Relaxed surfaces of MgHg2Cd2Te5 (R3m)

Miller indices refer to the conventional cell with roughly a = 4.6 Å, c = 56.4 Å. A slab's termination, or an adsorbate's site, needn't be the most stable one. Unless it was free, the lattice is the bulk crystal's, which may come from another functional.

A (0 1 -1 20) slab (10 Cd, 10 Hg, 5 Mg and 25 Te atoms), relaxed in r2SCAN+rVV10 with the first 10 atoms held:
50
Lattice="4.6031 0 0 0 32.5265 0 0 0 23.6518" pbc="T T F"
Te 0 1.617 11.804
Hg 2.302 3.25 11.813
Te 0 8.134 11.82
Hg 2.302 9.766 11.828
Te 0 14.656 11.843
Cd 2.302 16.286 11.848
Mg 2.302 22.761 11.805
Te 0 27.626 11.787
Cd 2.302 29.261 11.799
Te 0 21.176 11.865
Te 0 1.501 7
Te 0 8.064 6.971
Te 0 14.563 6.966
Te 0 21.01 6.997
Te 0 27.497 7.098
Cd 2.302 2.805 7.814
Hg 2.302 9.369 7.81
Hg 2.302 15.862 7.799
Cd 2.302 22.322 7.789
Mg 2.302 28.784 7.783
Cd 0 0.057 9.405
Hg 0 6.634 9.371
Hg 0 13.159 9.385
Cd 0 19.631 9.443
Mg 0 26.037 9.439
Te 2.302 4.963 9.547
Te 2.302 30.924 9.503
Te 2.302 11.489 9.576
Te 2.302 17.973 9.586
Te 2.302 24.438 9.585
Te 2.302 4.956 14.072
Te 2.302 11.459 14.118
Te 2.302 17.98 14.129
Te 2.302 24.418 14.051
Te 2.302 30.944 14.061
Hg 0 0.1 14.244
Mg 0 19.57 14.197
Cd 0 26.08 14.195
Hg 0 6.632 14.279
Cd 0 13.109 14.259
Hg 2.302 2.825 15.827
Cd 2.302 22.283 15.821
Hg 2.302 28.791 15.8
Cd 2.302 9.329 15.879
Mg 2.302 15.865 15.874
Te 0 14.61 16.626
Te 0 20.965 16.597
Te 0 27.489 16.621
Te 0 1.511 16.651
Te 0 8.02 16.703

A (11-20) slab (10 Cd, 10 Hg, 5 Mg and 25 Te atoms), relaxed in r2SCAN+rVV10:
50
Lattice="7.9727 0 0 2.6576 18.7537 0 0 0 23.5861" pbc="T T F"
Te 5.32 6.602 6.916
Te 2.661 10.359 6.935
Te 8.024 2.85 6.961
Te 8.013 14.141 6.976
Te 5.361 17.917 7.06
Cd 5.628 3.976 7.749
Mg 0.296 0.245 7.754
Hg 2.927 7.726 7.755
Hg 8.252 11.505 7.782
Cd 5.62 15.266 7.79
Hg 6.474 7.398 9.33
Hg 3.821 11.14 9.348
Cd 1.201 3.669 9.387
Cd 9.171 14.958 9.401
Mg 6.549 18.7 9.432
Te 3.886 2.746 9.514
Te 1.201 6.498 9.529
Te 6.516 10.243 9.524
Te 3.866 14.004 9.516
Te 9.203 17.81 9.523
Te 7.917 2.752 11.793
Cd 5.242 3.714 11.793
Te 5.267 6.542 11.793
Hg 2.595 7.472 11.793
Te 2.597 10.302 11.793
Hg 7.893 11.218 11.793
Te 7.896 14.066 11.793
Cd 5.21 14.983 11.793
Te 5.253 17.84 11.793
Mg 10.55 18.698 11.793
Te 3.886 2.746 14.072
Te 1.201 6.498 14.057
Te 6.516 10.243 14.063
Te 3.866 14.004 14.07
Te 9.203 17.81 14.063
Cd 1.201 3.669 14.199
Hg 3.821 11.14 14.238
Cd 9.171 14.958 14.185
Mg 6.549 18.7 14.154
Hg 6.474 7.398 14.256
Mg 0.296 0.245 15.832
Cd 5.628 3.976 15.837
Hg 2.927 7.726 15.831
Hg 8.252 11.505 15.804
Cd 5.62 15.266 15.796
Te 5.361 17.917 16.526
Te 8.024 2.85 16.625
Te 8.013 14.141 16.61
Te 5.32 6.602 16.67
Te 2.661 10.359 16.651

A (11-23) slab (10 Cd, 10 Hg, 5 Mg and 25 Te atoms), relaxed in r2SCAN+rVV10 with the first 18 atoms held:
50
Lattice="7.9727 0 0 -1.3288 18.8944 0 0 0 25.4583" pbc="T T F"
Te 0 1.657 10.84
Cd 5.315 2.603 10.956
Te 5.315 5.401 11.299
Hg 2.658 6.343 11.415
Te 2.658 9.143 11.759
Hg 0 10.084 11.874
Te 0 12.894 12.219
Cd 5.315 13.831 12.334
Te 5.315 16.644 12.679
Mg 2.658 17.502 12.785
Te 3.986 1.377 13.124
Cd 1.329 2.322 13.24
Te 1.329 5.12 13.584
Hg 6.644 6.063 13.699
Te 6.644 8.863 14.043
Hg 3.986 9.804 14.159
Te 3.986 12.614 14.504
Cd 1.329 13.551 14.618
Te 2.535 9.283 7.062
Hg 0.983 11.349 7.516
Te 0.121 13.879 7.508
Te 5.425 17.224 8.026
Te 4.207 2.056 8.42
Cd 5.578 14.508 8.55
Mg 3.054 18.267 8.847
Te 1.579 5.778 8.859
Cd 1.816 3.082 9.307
Hg 4.022 9.797 9.265
Te 6.778 9.545 9.372
Hg 7.18 6.843 9.723
Te 3.964 12.879 10.03
Cd 1.415 14.069 10.011
Mg 6.631 17.771 10.443
Te 1.316 16.897 10.46
Te 1.31 16.394 14.948
Mg 6.618 17.243 15.113
Te -0.009 1.155 15.434
Cd 5.242 2.034 15.567
Te 5.019 4.882 15.739
Hg 0.385 10.009 15.886
Hg 2.22 6.267 15.97
Cd 5.741 13.668 16.35
Te 2.809 8.839 16.591
Mg 3.06 17.316 16.832
Te 0.184 12.516 16.998
Cd 1.86 2.12 17.246
Hg 7.148 4.816 17.276
Te 5.47 16.205 17.407
Te 4.219 0.921 17.945
Te 1.555 4.671 18.37

A (11-26) slab (10 Cd, 10 Hg, 5 Mg and 25 Te atoms), relaxed in r2SCAN+rVV10 with the first 20 atoms held:
50
Lattice="7.9727 0 0 2.6576 19.3104 0 0 0 26.2177" pbc="T T F"
Hg 7.973 9.867 10.985
Te 3.986 1.073 11.197
Cd 1.329 1.998 11.424
Te 7.973 12.617 11.66
Cd 5.315 13.533 11.885
Te 1.329 4.736 12.096
Hg 6.644 5.658 12.322
Te 5.315 16.285 12.561
Mg 2.658 17.125 12.767
Te 6.644 8.398 12.995
Hg 3.986 9.318 13.221
Te 7.973 0.524 13.432
Cd 5.315 1.449 13.659
Te 3.986 12.068 13.896
Cd 9.302 12.985 14.121
Te 5.315 4.187 14.331
Hg 2.658 5.109 14.557
Te 9.302 15.736 14.796
Mg 6.644 16.576 15.002
Te 2.658 7.849 15.23
Te 7.983 13.914 7.174
Hg 7.291 11.424 7.848
Te 5.409 17.564 8.02
Cd 5.562 14.821 8.283
Te 6.716 9.016 8.663
Te 8.139 1.824 8.868
Mg 3.018 18.413 8.984
Te 4.035 12.875 9.459
Cd 9.463 13.997 9.598
Te 5.458 5.488 9.783
Cd 5.755 2.756 9.867
Te 9.291 16.781 10.378
Mg 6.644 17.669 10.473
Hg 3.079 6.544 10.75
Te 2.779 9.239 10.721
Hg 7.683 9.199 15.394
Te 4.03 0.002 15.709
Cd 5.757 12.887 15.844
Cd 1.288 0.746 15.92
Te 1.144 3.566 16.419
Te 8.185 11.677 16.427
Hg 6.453 4.852 16.82
Hg 4.782 7.779 16.751
Mg 3.092 16.402 16.765
Te 5.525 15.292 17.192
Cd 5.894 0.71 17.633
Te 7.145 7.38 17.804
Hg 3.248 3.388 17.983
Te 2.93 18.746 18.191
Te 5.625 3.125 19.058
